Relaxed structures from a DFT study of interstitial Na at the Si core of the basal 30° Shockley partial in SiC (P63mc)

They can include metastable forms and reference structures, such as a clean host or a free molecule. Learned potentials proposed many of the starting structures, and made any amorphous part.

The defect in the perfect supercell (C448NaSi448), relaxed in r2SCAN:
897
Lattice="18.6574 -20.1532 -1.5388 18.6574 20.1532 1.5388 0 0 12.3107" pbc="T T T"
Si 17.758 -17.62 0.009
C 17.765 -15.732 0
Si 15.986 -15.11 0
Si 21.323 -15.109 -0.001
C 15.991 -13.224 0
C 21.323 -13.224 0
Si 14.213 -12.594 0
Si 19.545 -12.592 0
Si 24.878 -12.593 0
C 14.216 -10.701 0.001
C 19.547 -10.699 0.001
C 24.877 -10.7 0.001
Si 10.663 -10.079 0.001
Si 15.993 -10.075 0.001
Si 21.323 -10.075 0.001
Si 26.654 -10.076 0.001
C 10.665 -8.191 0
C 15.993 -8.188 0
C 21.323 -8.188 0
C 26.652 -8.189 0.001
Si 7.118 -7.571 -0.001
Si 12.442 -7.559 0
Si 17.77 -7.557 0
Si 23.099 -7.557 0
Si 28.428 -7.558 0.001
C 7.127 -5.679 -0.003
C 12.443 -5.664 -0.002
C 17.77 -5.663 -0.001
C 23.099 -5.663 -0.001
C 28.427 -5.664 -0.001
Si 5.359 -5.08 -0.002
Si 10.669 -5.042 -0.002
Si 15.995 -5.039 -0.001
Si 21.322 -5.039 -0.001
Si 26.65 -5.039 -0.001
Si 31.977 -5.041 -0.001
C 5.427 -3.192 -0.001
C 10.672 -3.153 -0.001
C 15.996 -3.151 0
C 21.323 -3.15 0
C 26.65 -3.151 0.001
C 31.978 -3.152 0.001
Si 3.727 -2.601 0
Si 8.902 -2.52 -0.001
Si 14.221 -2.52 0
Si 19.547 -2.519 0
Si 24.874 -2.519 0.001
Si 30.2 -2.52 0.001
Na 1.78 -1.597 0.002
C 3.622 -0.61 0.003
C 8.895 -0.625 0.002
C 14.22 -0.625 0.001
C 19.547 -0.625 0.001
C 24.875 -0.625 0.001
C 30.202 -0.625 0.002
C 35.509 -0.622 0.003
Si 5.375 0.019 0.002
Si 10.672 0 0.001
Si 15.996 -0.001 0.001
Si 21.323 -0.001 0.001
Si 26.65 -0.001 0.002
Si 31.975 0.001 0.003
Si 37.244 0.051 0.003
C 18.65 -18.252 1.547
Si 20.429 -17.62 1.549
C 15.1 -15.737 1.538
C 20.431 -15.732 1.538
Si 18.654 -15.107 1.54
C 13.326 -13.226 1.539
C 18.656 -13.222 1.539
C 23.989 -13.224 1.539
Si 16.879 -12.592 1.539
Si 22.212 -12.592 1.539
C 11.551 -10.702 1.54
C 16.881 -10.699 1.54
C 22.212 -10.699 1.54
Si 13.328 -10.077 1.54
Si 18.658 -10.075 1.54
Si 23.989 -10.075 1.54
C 8.001 -8.194 1.541
C 13.329 -8.189 1.539
C 18.658 -8.188 1.539
C 23.987 -8.188 1.539
C 29.317 -8.19 1.539
Si 9.779 -7.562 1.539
Si 15.106 -7.557 1.539
Si 20.435 -7.556 1.539
Si 25.764 -7.557 1.539
C 9.781 -5.666 1.538
C 15.106 -5.663 1.538
C 20.434 -5.662 1.538
C 25.762 -5.663 1.538
C 31.091 -5.665 1.537
Si 8.008 -5.046 1.539
Si 13.331 -5.04 1.538
Si 18.658 -5.039 1.538
Si 23.986 -5.039 1.538
Si 29.313 -5.04 1.538
C 8.02 -3.155 1.543
C 13.333 -3.151 1.538
C 18.659 -3.151 1.539
C 23.986 -3.15 1.539
C 29.313 -3.151 1.539
Si 11.559 -2.52 1.539
Si 16.883 -2.519 1.539
Si 22.21 -2.519 1.539
Si 27.537 -2.52 1.539
Si 32.859 -2.52 1.541
C 6.238 -0.626 1.545
C 11.557 -0.625 1.54
C 16.883 -0.625 1.54
C 22.211 -0.625 1.54
C 27.539 -0.625 1.541
C 32.862 -0.625 1.544
Si 8.015 0.002 1.543
Si 13.333 -0.001 1.54
Si 18.66 -0.001 1.54
Si 23.987 -0.001 1.54
Si 29.313 0 1.541
Si 34.631 0.003 1.55
C 2.67 1.911 1.545
C 8.003 1.89 1.539
C 13.331 1.887 1.539
C 18.659 1.887 1.539
C 23.987 1.888 1.539
C 29.316 1.888 1.54
C 34.644 1.891 1.542
Si 4.456 2.533 1.54
Si 9.781 2.521 1.539
Si 15.107 2.518 1.539
Si 20.435 2.518 1.539
Si 25.763 2.518 1.539
Si 31.091 2.52 1.54
C 4.444 4.421 1.537
C 9.775 4.414 1.537
C 15.104 4.413 1.538
C 20.434 4.413 1.538
C 25.764 4.413 1.538
C 31.093 4.414 1.538
Si 8 5.041 1.538
Si 13.328 5.037 1.538
Si 18.658 5.035 1.538
Si 23.987 5.036 1.538
Si 29.316 5.037 1.538
C 7.997 6.928 1.539
C 13.327 6.925 1.539
C 18.657 6.925 1.539
C 23.988 6.925 1.539
C 29.318 6.926 1.539
Si 11.55 7.557 1.539
Si 16.881 7.554 1.539
Si 22.212 7.554 1.539
Si 27.542 7.555 1.539
C 16.881 9.449 1.54
C 22.213 9.45 1.54
C 27.544 9.45 1.54
C 11.55 9.451 1.54
Si 13.326 10.074 1.54
Si 18.657 10.07 1.54
Si 23.99 10.071 1.54
C 13.325 11.963 1.539
C 18.657 11.962 1.539
C 23.992 11.962 1.538
Si 15.1 12.591 1.539
Si 20.434 12.589 1.539
C 15.099 14.488 1.537
C 20.432 14.488 1.536
Si 18.651 15.1 1.537
C 18.647 16.999 1.54
Si 16.863 17.633 1.541
Si 18.636 -20.133 1.571
Si 6.26 -2.521 1.557
C 0.858 -0.611 1.596
Si 2.703 0.051 1.601
Si 17.76 -17.623 3.083
C 17.764 -15.732 3.078
Si 15.987 -15.11 3.077
Si 21.323 -15.109 3.077
C 15.99 -13.224 3.078
C 21.323 -13.224 3.078
Si 14.213 -12.594 3.078
Si 19.546 -12.591 3.078
Si 24.878 -12.593 3.078
C 14.216 -10.7 3.079
C 19.547 -10.699 3.079
C 24.877 -10.7 3.079
Si 10.663 -10.079 3.079
Si 15.993 -10.075 3.079
Si 21.324 -10.075 3.079
Si 26.653 -10.077 3.079
C 10.665 -8.19 3.078
C 15.994 -8.188 3.078
C 21.323 -8.187 3.078
C 26.652 -8.189 3.078
Si 7.111 -7.562 3.078
Si 12.442 -7.559 3.078
Si 17.77 -7.556 3.078
Si 23.099 -7.557 3.078
Si 28.428 -7.559 3.078
C 7.111 -5.665 3.075
C 12.443 -5.664 3.077
C 17.77 -5.663 3.077
C 23.099 -5.663 3.077
C 28.426 -5.664 3.076
Si 5.337 -5.043 3.077
Si 10.668 -5.041 3.078
Si 15.995 -5.039 3.077
Si 21.322 -5.039 3.077
Si 26.65 -5.039 3.077
Si 31.976 -5.042 3.077
C 5.339 -3.151 3.077
C 10.673 -3.152 3.079
C 15.996 -3.151 3.078
C 21.323 -3.15 3.078
C 26.649 -3.151 3.078
C 31.975 -3.152 3.079
Si 3.563 -2.52 3.087
Si 8.902 -2.52 3.082
Si 14.221 -2.52 3.078
Si 19.547 -2.519 3.078
Si 24.873 -2.519 3.078
Si 30.198 -2.52 3.079
C 3.571 -0.622 3.102
C 8.896 -0.625 3.082
C 14.22 -0.625 3.079
C 19.547 -0.625 3.078
C 24.875 -0.625 3.079
C 30.201 -0.625 3.081
C 35.525 -0.626 3.089
Si 5.351 0.003 3.087
Si 10.672 0 3.08
Si 15.996 -0.001 3.078
Si 21.323 -0.001 3.079
Si 26.65 -0.001 3.079
Si 31.974 0.001 3.082
C 5.336 1.89 3.078
C 10.667 1.888 3.078
C 15.995 1.887 3.078
C 21.323 1.887 3.078
C 26.651 1.888 3.078
C 31.979 1.888 3.08
Si 7.116 2.522 3.078
Si 12.444 2.519 3.078
Si 17.771 2.518 3.078
Si 23.099 2.518 3.078
Si 28.427 2.519 3.078
Si 33.753 2.523 3.081
C 7.109 4.415 3.076
C 12.44 4.413 3.076
C 17.769 4.413 3.077
C 23.099 4.413 3.077
C 28.428 4.414 3.077
Si 5.333 5.043 3.077
Si 10.664 5.038 3.077
Si 15.993 5.036 3.077
Si 21.322 5.035 3.077
Si 26.651 5.037 3.077
Si 31.98 5.039 3.077
C 10.662 6.926 3.078
C 15.992 6.924 3.078
C 21.323 6.925 3.078
C 26.653 6.925 3.078
Si 8.886 7.559 3.078
Si 14.215 7.555 3.078
Si 19.546 7.554 3.078
Si 24.877 7.555 3.078
Si 30.206 7.557 3.078
C 14.215 9.45 3.079
C 19.547 9.449 3.079
C 8.885 9.452 3.079
C 24.878 9.45 3.079
Si 10.661 10.075 3.079
Si 15.991 10.071 3.079
Si 21.324 10.071 3.079
Si 26.657 10.071 3.08
C 15.989 11.961 3.078
C 21.324 11.962 3.078
Si 12.435 12.593 3.078
Si 17.765 12.586 3.078
Si 23.102 12.587 3.078
C 17.762 14.484 3.078
C 23.104 14.486 3.074
Si 15.982 15.109 3.078
Si 21.324 15.101 3.078
C 15.983 17.001 3.082
C 21.326 16.999 3.083
Si 19.459 17.551 3.222
C 18.653 -18.261 4.617
Si 20.431 -17.627 4.616
C 15.099 -15.737 4.615
C 20.431 -15.735 4.614
Si 18.654 -15.108 4.615
C 13.325 -13.226 4.617
C 18.657 -13.222 4.616
C 23.988 -13.226 4.616
Si 16.879 -12.592 4.617
Si 22.212 -12.592 4.616
C 11.551 -10.702 4.618
C 16.881 -10.699 4.617
C 22.212 -10.699 4.617
Si 13.328 -10.077 4.617
Si 18.658 -10.075 4.617
Si 23.989 -10.075 4.617
C 7.998 -8.19 4.617
C 13.329 -8.189 4.617
C 18.658 -8.187 4.617
C 23.987 -8.188 4.617
C 29.316 -8.19 4.617
Si 9.776 -7.559 4.616
Si 15.106 -7.557 4.617
Si 20.435 -7.556 4.617
Si 25.764 -7.557 4.617
C 9.776 -5.664 4.615
C 15.106 -5.663 4.615
C 20.435 -5.662 4.616
C 25.762 -5.663 4.616
C 31.089 -5.666 4.615
Si 8.001 -5.041 4.615
Si 13.331 -5.04 4.616
Si 18.659 -5.039 4.616
Si 23.986 -5.039 4.616
Si 29.312 -5.04 4.616
C 8.003 -3.151 4.616
C 13.333 -3.151 4.617
C 18.659 -3.15 4.616
C 23.986 -3.15 4.617
C 29.311 -3.152 4.617
Si 6.229 -2.52 4.619
Si 11.559 -2.52 4.617
Si 16.884 -2.519 4.616
Si 22.21 -2.519 4.617
Si 27.535 -2.52 4.617
Si 32.853 -2.521 4.622
C 0.886 -0.627 4.627
C 6.231 -0.625 4.622
C 11.558 -0.625 4.618
C 16.884 -0.625 4.617
C 22.211 -0.625 4.617
C 27.537 -0.625 4.618
C 32.863 -0.625 4.622
Si 2.666 0.004 4.63
Si 8.008 0.001 4.62
Si 13.334 -0.001 4.617
Si 18.66 -0.001 4.617
Si 23.986 -0.001 4.618
Si 29.312 0 4.619
Si 34.635 0.003 4.625
C 2.664 1.891 4.618
C 8.001 1.888 4.617
C 13.331 1.887 4.616
C 18.659 1.887 4.617
C 23.987 1.888 4.617
C 29.315 1.888 4.618
C 34.643 1.891 4.619
Si 4.445 2.522 4.617
Si 9.779 2.52 4.616
Si 15.107 2.518 4.616
Si 20.435 2.518 4.617
Si 25.763 2.518 4.617
Si 31.089 2.52 4.618
C 4.441 4.415 4.614
C 9.774 4.414 4.615
C 15.104 4.412 4.615
C 20.434 4.412 4.615
C 25.764 4.413 4.616
C 31.092 4.414 4.616
Si 7.998 5.039 4.615
Si 13.328 5.036 4.615
Si 18.658 5.035 4.616
Si 23.987 5.036 4.616
Si 29.315 5.038 4.616
C 7.997 6.927 4.616
C 13.327 6.925 4.616
C 18.658 6.924 4.616
C 23.988 6.925 4.617
C 29.318 6.926 4.617
Si 11.55 7.556 4.617
Si 16.88 7.553 4.617
Si 22.212 7.554 4.617
Si 27.541 7.556 4.617
C 16.88 9.448 4.618
C 22.213 9.45 4.618
C 27.544 9.45 4.619
C 11.549 9.451 4.618
Si 13.325 10.073 4.618
Si 18.657 10.069 4.618
Si 23.99 10.072 4.618
C 13.324 11.962 4.617
C 18.655 11.96 4.618
C 23.99 11.962 4.617
Si 15.099 12.59 4.617
Si 20.434 12.586 4.618
C 15.097 14.486 4.616
C 20.429 14.485 4.617
Si 18.64 15.072 4.634
Si 16.841 17.633 4.636
C 18.606 16.959 4.692
Si 17.76 -17.623 6.15
C 17.764 -15.732 6.152
Si 15.987 -15.11 6.153
Si 21.323 -15.109 6.152
C 15.991 -13.224 6.155
C 21.323 -13.223 6.155
Si 14.213 -12.594 6.156
Si 19.546 -12.591 6.155
Si 24.878 -12.594 6.155
C 14.216 -10.7 6.156
C 19.547 -10.699 6.156
C 24.877 -10.7 6.156
Si 10.663 -10.078 6.156
Si 15.993 -10.075 6.156
Si 21.324 -10.075 6.156
Si 26.653 -10.077 6.156
C 10.664 -8.19 6.155
C 15.994 -8.188 6.155
C 21.323 -8.187 6.156
C 26.652 -8.189 6.156
Si 7.11 -7.56 6.155
Si 12.441 -7.558 6.155
Si 17.77 -7.556 6.155
Si 23.099 -7.557 6.155
Si 28.427 -7.559 6.156
C 7.109 -5.664 6.153
C 12.441 -5.664 6.154
C 17.771 -5.663 6.154
C 23.099 -5.663 6.155
C 28.426 -5.664 6.155
Si 5.333 -5.041 6.153
Si 10.666 -5.04 6.154
Si 15.995 -5.039 6.154
Si 21.323 -5.039 6.155
Si 26.649 -5.039 6.155
Si 31.972 -5.043 6.155
C 5.333 -3.151 6.154
C 10.668 -3.151 6.154
C 15.996 -3.151 6.155
C 21.323 -3.15 6.155
C 26.649 -3.151 6.156
C 31.968 -3.153 6.156
Si 3.559 -2.519 6.155
Si 8.894 -2.52 6.155
Si 14.222 -2.519 6.155
Si 19.547 -2.519 6.155
Si 24.873 -2.519 6.156
Si 30.194 -2.52 6.156
C 3.559 -0.625 6.158
C 8.894 -0.625 6.157
C 14.221 -0.625 6.156
C 19.547 -0.625 6.156
C 24.874 -0.625 6.157
C 30.199 -0.625 6.158
C 35.531 -0.625 6.158
Si 5.339 0.002 6.157
Si 10.671 0 6.156
Si 15.997 -0.001 6.156
Si 21.323 -0.001 6.156
Si 26.649 -0.001 6.157
Si 31.972 0.001 6.158
Si 37.306 0.005 6.158
C 5.333 1.889 6.155
C 10.666 1.888 6.155
C 15.995 1.887 6.155
C 21.323 1.887 6.156
C 26.651 1.888 6.156
C 31.978 1.889 6.157
Si 7.113 2.521 6.155
Si 12.443 2.519 6.155
Si 17.771 2.518 6.155
Si 23.099 2.518 6.156
Si 28.426 2.519 6.156
Si 33.752 2.523 6.156
C 7.108 4.414 6.153
C 12.439 4.413 6.154
C 17.769 4.412 6.154
C 23.099 4.413 6.155
C 28.428 4.414 6.155
Si 5.332 5.04 6.153
Si 10.663 5.038 6.154
Si 15.993 5.035 6.154
Si 21.323 5.035 6.155
Si 26.651 5.037 6.155
Si 31.979 5.04 6.155
C 10.662 6.926 6.155
C 15.992 6.924 6.155
C 21.323 6.924 6.155
C 26.653 6.925 6.156
Si 8.886 7.558 6.155
Si 14.215 7.554 6.155
Si 19.546 7.553 6.155
Si 24.877 7.555 6.156
Si 30.206 7.557 6.156
C 14.214 9.448 6.157
C 19.547 9.448 6.156
C 8.884 9.452 6.157
C 24.878 9.451 6.157
Si 10.661 10.075 6.157
Si 15.99 10.068 6.157
Si 21.324 10.071 6.157
Si 26.655 10.073 6.157
C 15.986 11.956 6.157
C 21.323 11.961 6.156
Si 12.434 12.592 6.155
Si 17.762 12.578 6.16
Si 23.101 12.592 6.155
C 17.753 14.47 6.164
C 23.098 14.49 6.152
Si 15.977 15.104 6.158
Si 21.32 15.109 6.155
C 15.97 16.996 6.166
C 21.319 17.002 6.157
Si 19.541 17.631 6.184
Si 18.636 -20.133 7.667
C 18.65 -18.252 7.687
Si 20.429 -17.619 7.684
C 15.1 -15.737 7.692
C 20.431 -15.732 7.69
Si 18.654 -15.107 7.69
C 13.326 -13.226 7.694
C 18.656 -13.222 7.694
C 23.989 -13.224 7.693
Si 16.879 -12.592 7.694
Si 22.212 -12.592 7.694
C 11.551 -10.702 7.695
C 16.881 -10.699 7.695
C 22.212 -10.699 7.695
Si 13.328 -10.077 7.695
Si 18.658 -10.075 7.695
Si 23.989 -10.076 7.695
C 7.998 -8.19 7.693
C 13.329 -8.189 7.694
C 18.658 -8.188 7.694
C 23.987 -8.188 7.694
C 29.316 -8.19 7.695
Si 9.776 -7.559 7.693
Si 15.106 -7.557 7.694
Si 20.435 -7.556 7.694
Si 25.764 -7.557 7.694
C 9.776 -5.664 7.692
C 15.106 -5.663 7.693
C 20.435 -5.662 7.693
C 25.762 -5.663 7.694
C 31.089 -5.666 7.694
Si 8.001 -5.041 7.691
Si 13.331 -5.04 7.692
Si 18.659 -5.039 7.693
Si 23.986 -5.039 7.694
Si 29.312 -5.04 7.694
C 8.003 -3.151 7.692
C 13.333 -3.151 7.693
C 18.659 -3.15 7.694
C 23.986 -3.15 7.695
C 29.311 -3.152 7.696
Si 6.229 -2.52 7.69
Si 11.559 -2.52 7.692
Si 16.884 -2.519 7.694
Si 22.21 -2.519 7.694
Si 27.535 -2.52 7.696
Si 32.853 -2.521 7.691
C 0.886 -0.626 7.69
C 6.231 -0.625 7.693
C 11.558 -0.625 7.694
C 16.884 -0.625 7.695
C 22.211 -0.625 7.695
C 27.537 -0.625 7.696
C 32.863 -0.626 7.695
Si 2.666 0.004 7.686
Si 8.008 0.001 7.694
Si 13.334 -0.001 7.694
Si 18.66 -0.001 7.695
Si 23.987 -0.001 7.695
Si 29.311 0 7.696
Si 34.635 0.003 7.691
C 2.664 1.891 7.693
C 8.001 1.888 7.693
C 13.331 1.887 7.694
C 18.659 1.887 7.694
C 23.987 1.887 7.695
C 29.315 1.888 7.695
C 34.643 1.891 7.694
Si 4.445 2.523 7.693
Si 9.779 2.52 7.693
Si 15.107 2.518 7.694
Si 20.435 2.518 7.694
Si 25.763 2.518 7.695
Si 31.089 2.52 7.695
C 4.441 4.415 7.692
C 9.774 4.414 7.692
C 15.104 4.412 7.693
C 20.434 4.412 7.693
C 25.764 4.413 7.694
C 31.092 4.414 7.693
Si 7.998 5.039 7.692
Si 13.328 5.036 7.693
Si 18.658 5.035 7.693
Si 23.987 5.036 7.694
Si 29.315 5.038 7.694
C 7.997 6.927 7.694
C 13.327 6.924 7.694
C 18.658 6.924 7.694
C 23.988 6.925 7.694
C 29.318 6.926 7.694
Si 11.55 7.556 7.694
Si 16.88 7.553 7.694
Si 22.212 7.554 7.694
Si 27.541 7.556 7.694
C 16.88 9.447 7.696
C 22.213 9.45 7.696
C 11.549 9.45 7.696
C 27.543 9.451 7.695
Si 13.324 10.072 7.695
Si 18.658 10.066 7.696
Si 23.99 10.073 7.695
C 13.322 11.961 7.695
C 18.657 11.954 7.694
C 23.989 11.964 7.694
Si 15.096 12.587 7.694
Si 20.433 12.588 7.694
C 15.091 14.483 7.693
C 20.429 14.486 7.692
Si 18.649 15.101 7.692
C 18.644 16.994 7.695
Si 16.865 17.633 7.696
Si 17.758 -17.62 9.225
C 17.765 -15.732 9.23
Si 15.986 -15.11 9.231
Si 21.323 -15.109 9.23
C 15.991 -13.224 9.233
C 21.323 -13.224 9.233
Si 14.213 -12.594 9.233
Si 19.546 -12.592 9.233
Si 24.878 -12.593 9.232
C 14.216 -10.7 9.234
C 19.547 -10.699 9.234
C 24.877 -10.7 9.234
Si 10.663 -10.079 9.233
Si 15.993 -10.075 9.234
Si 21.323 -10.075 9.234
Si 26.654 -10.076 9.234
C 10.665 -8.19 9.232
C 15.993 -8.188 9.233
C 21.323 -8.188 9.233
C 26.652 -8.189 9.234
Si 7.111 -7.562 9.232
Si 12.442 -7.559 9.232
Si 17.77 -7.557 9.233
Si 23.099 -7.557 9.233
Si 28.428 -7.559 9.234
C 7.111 -5.665 9.231
C 12.443 -5.664 9.231
C 17.77 -5.663 9.232
C 23.099 -5.663 9.232
C 28.426 -5.664 9.233
Si 5.337 -5.043 9.229
Si 10.669 -5.041 9.23
Si 15.995 -5.039 9.232
Si 21.322 -5.039 9.232
Si 26.65 -5.039 9.233
Si 31.976 -5.042 9.232
C 5.339 -3.151 9.232
C 10.673 -3.152 9.23
C 15.996 -3.151 9.232
C 21.323 -3.15 9.233
C 26.649 -3.151 9.234
C 31.975 -3.152 9.233
Si 3.563 -2.52 9.225
Si 8.902 -2.52 9.227
Si 14.221 -2.52 9.232
Si 19.547 -2.519 9.233
Si 24.873 -2.519 9.234
Si 30.198 -2.52 9.234
C 3.571 -0.622 9.215
C 8.896 -0.625 9.232
C 14.22 -0.625 9.234
C 19.547 -0.625 9.234
C 24.875 -0.625 9.235
C 30.201 -0.625 9.235
C 35.525 -0.626 9.228
Si 5.351 0.003 9.228
Si 10.672 0 9.232
Si 15.996 -0.001 9.234
Si 21.323 -0.001 9.234
Si 26.65 -0.001 9.235
Si 31.974 0 9.233
C 5.337 1.89 9.232
C 10.667 1.888 9.232
C 15.995 1.887 9.233
C 21.323 1.887 9.233
C 26.651 1.888 9.234
C 31.979 1.888 9.234
Si 7.116 2.523 9.231
Si 12.444 2.519 9.232
Si 17.771 2.518 9.233
Si 23.099 2.518 9.233
Si 28.426 2.519 9.234
Si 33.753 2.523 9.232
C 7.109 4.416 9.231
C 12.44 4.413 9.232
C 17.769 4.412 9.232
C 23.099 4.413 9.232
C 28.428 4.414 9.232
Si 5.333 5.043 9.229
Si 10.663 5.038 9.231
Si 15.993 5.035 9.232
Si 21.323 5.035 9.232
Si 26.651 5.037 9.232
Si 31.98 5.039 9.232
C 10.662 6.926 9.233
C 15.992 6.924 9.233
C 21.323 6.924 9.233
C 26.653 6.925 9.233
Si 8.886 7.558 9.232
Si 14.215 7.554 9.233
Si 19.546 7.553 9.233
Si 24.877 7.555 9.233
Si 30.206 7.557 9.233
C 14.214 9.448 9.234
C 19.547 9.448 9.235
C 8.884 9.452 9.234
C 24.878 9.451 9.234
Si 10.661 10.075 9.234
Si 15.99 10.068 9.234
Si 21.324 10.07 9.234
Si 26.655 10.074 9.233
C 15.986 11.957 9.233
C 21.324 11.961 9.232
Si 12.434 12.592 9.234
Si 17.762 12.578 9.228
Si 23.101 12.592 9.232
C 17.754 14.471 9.22
C 23.098 14.49 9.231
Si 15.977 15.104 9.228
Si 21.321 15.109 9.228
C 15.97 16.996 9.225
C 21.319 17.002 9.231
Si 19.541 17.632 9.207
C 0.857 -0.61 10.721
Si 2.703 0.052 10.715
C 18.607 16.96 10.698
C 18.649 -18.242 10.773
Si 20.434 -17.623 10.772
C 15.101 -15.738 10.771
C 20.433 -15.735 10.77
Si 18.654 -15.109 10.77
C 13.326 -13.226 10.772
C 18.657 -13.224 10.772
C 23.989 -13.223 10.772
Si 16.879 -12.592 10.772
Si 22.212 -12.592 10.772
C 11.551 -10.702 10.773
C 16.881 -10.7 10.773
C 22.212 -10.699 10.773
Si 13.328 -10.077 10.773
Si 18.658 -10.075 10.773
Si 23.989 -10.075 10.773
C 8.001 -8.194 10.769
C 13.329 -8.189 10.771
C 18.658 -8.188 10.772
C 23.987 -8.188 10.772
C 29.317 -8.19 10.773
Si 9.779 -7.562 10.771
Si 15.106 -7.557 10.772
Si 20.435 -7.556 10.772
Si 25.764 -7.557 10.772
C 9.781 -5.666 10.769
C 15.106 -5.663 10.771
C 20.434 -5.662 10.771
C 25.762 -5.663 10.771
C 31.091 -5.665 10.771
Si 8.009 -5.046 10.767
Si 13.331 -5.04 10.77
Si 18.658 -5.039 10.771
Si 23.986 -5.039 10.771
Si 29.313 -5.04 10.772
C 8.02 -3.155 10.765
C 13.333 -3.151 10.771
C 18.659 -3.151 10.772
C 23.986 -3.151 10.772
C 29.313 -3.151 10.773
Si 6.26 -2.521 10.753
Si 11.559 -2.52 10.77
Si 16.883 -2.519 10.772
Si 22.21 -2.519 10.772
Si 27.536 -2.52 10.773
Si 32.859 -2.52 10.772
C 6.238 -0.626 10.77
C 11.557 -0.625 10.773
C 16.883 -0.625 10.773
C 22.211 -0.625 10.773
C 27.539 -0.625 10.774
C 32.862 -0.625 10.772
Si 8.015 0.002 10.771
Si 13.333 -0.001 10.772
Si 18.66 -0.001 10.773
Si 23.987 -0.001 10.773
Si 29.313 0 10.774
Si 34.631 0.003 10.767
C 2.67 1.911 10.766
C 8.003 1.89 10.771
C 13.331 1.887 10.771
C 18.659 1.887 10.772
C 23.987 1.888 10.773
C 29.316 1.888 10.773
C 34.644 1.891 10.771
Si 4.456 2.533 10.77
Si 9.781 2.521 10.771
Si 15.107 2.518 10.771
Si 20.435 2.518 10.772
Si 25.763 2.518 10.773
Si 31.091 2.52 10.773
C 4.444 4.421 10.77
C 9.775 4.414 10.77
C 15.104 4.412 10.771
C 20.434 4.412 10.771
C 25.764 4.413 10.771
C 31.093 4.414 10.771
Si 8 5.041 10.769
Si 13.328 5.036 10.771
Si 18.657 5.035 10.771
Si 23.987 5.036 10.771
Si 29.316 5.037 10.771
C 7.997 6.928 10.771
C 13.327 6.925 10.772
C 18.657 6.924 10.772
C 23.988 6.925 10.772
C 29.318 6.926 10.772
Si 11.55 7.556 10.772
Si 16.88 7.553 10.772
Si 22.212 7.554 10.772
Si 27.542 7.555 10.772
C 16.88 9.449 10.773
C 22.213 9.45 10.773
C 27.544 9.45 10.772
C 11.549 9.451 10.773
Si 13.325 10.073 10.773
Si 18.657 10.069 10.773
Si 23.99 10.072 10.772
C 13.324 11.962 10.773
C 18.655 11.96 10.771
C 23.99 11.962 10.771
Si 15.099 12.59 10.772
Si 20.434 12.586 10.77
C 15.097 14.486 10.77
C 20.429 14.485 10.766
Si 18.641 15.072 10.751
Si 16.842 17.633 10.755
Si 19.459 17.55 12.169
C 5.344 1.901 12.311
C 10.667 1.888 12.31
C 15.995 1.887 12.311
C 21.323 1.887 12.311
C 26.651 1.888 12.312
C 31.98 1.888 12.312
Si 7.121 2.528 12.31
Si 12.444 2.519 12.31
Si 17.771 2.518 12.311
Si 23.099 2.518 12.311
Si 28.427 2.519 12.312
Si 33.754 2.522 12.312
C 7.112 4.419 12.309
C 12.44 4.413 12.309
C 17.769 4.413 12.31
C 23.099 4.413 12.31
C 28.428 4.413 12.31
Si 5.335 5.045 12.309
Si 10.664 5.038 12.309
Si 15.993 5.036 12.31
Si 21.322 5.035 12.31
Si 26.651 5.036 12.31
Si 31.98 5.039 12.31
C 10.662 6.926 12.311
C 15.992 6.924 12.311
C 21.323 6.925 12.311
C 26.653 6.925 12.311
Si 8.886 7.559 12.311
Si 14.215 7.555 12.311
Si 19.546 7.554 12.311
Si 24.877 7.555 12.311
Si 30.206 7.557 12.311
C 14.215 9.45 12.312
C 19.547 9.45 12.312
C 24.878 9.45 12.311
C 8.885 9.452 12.312
Si 10.661 10.075 12.312
Si 15.991 10.071 12.312
Si 21.324 10.071 12.312
Si 26.657 10.071 12.31
C 15.989 11.961 12.311
C 21.323 11.962 12.311
Si 12.435 12.593 12.311
Si 17.765 12.586 12.31
Si 23.102 12.587 12.309
C 17.762 14.484 12.306
C 23.104 14.486 12.308
Si 15.982 15.109 12.307
Si 21.323 15.101 12.306
C 15.983 17.002 12.308
C 21.326 16.999 12.305
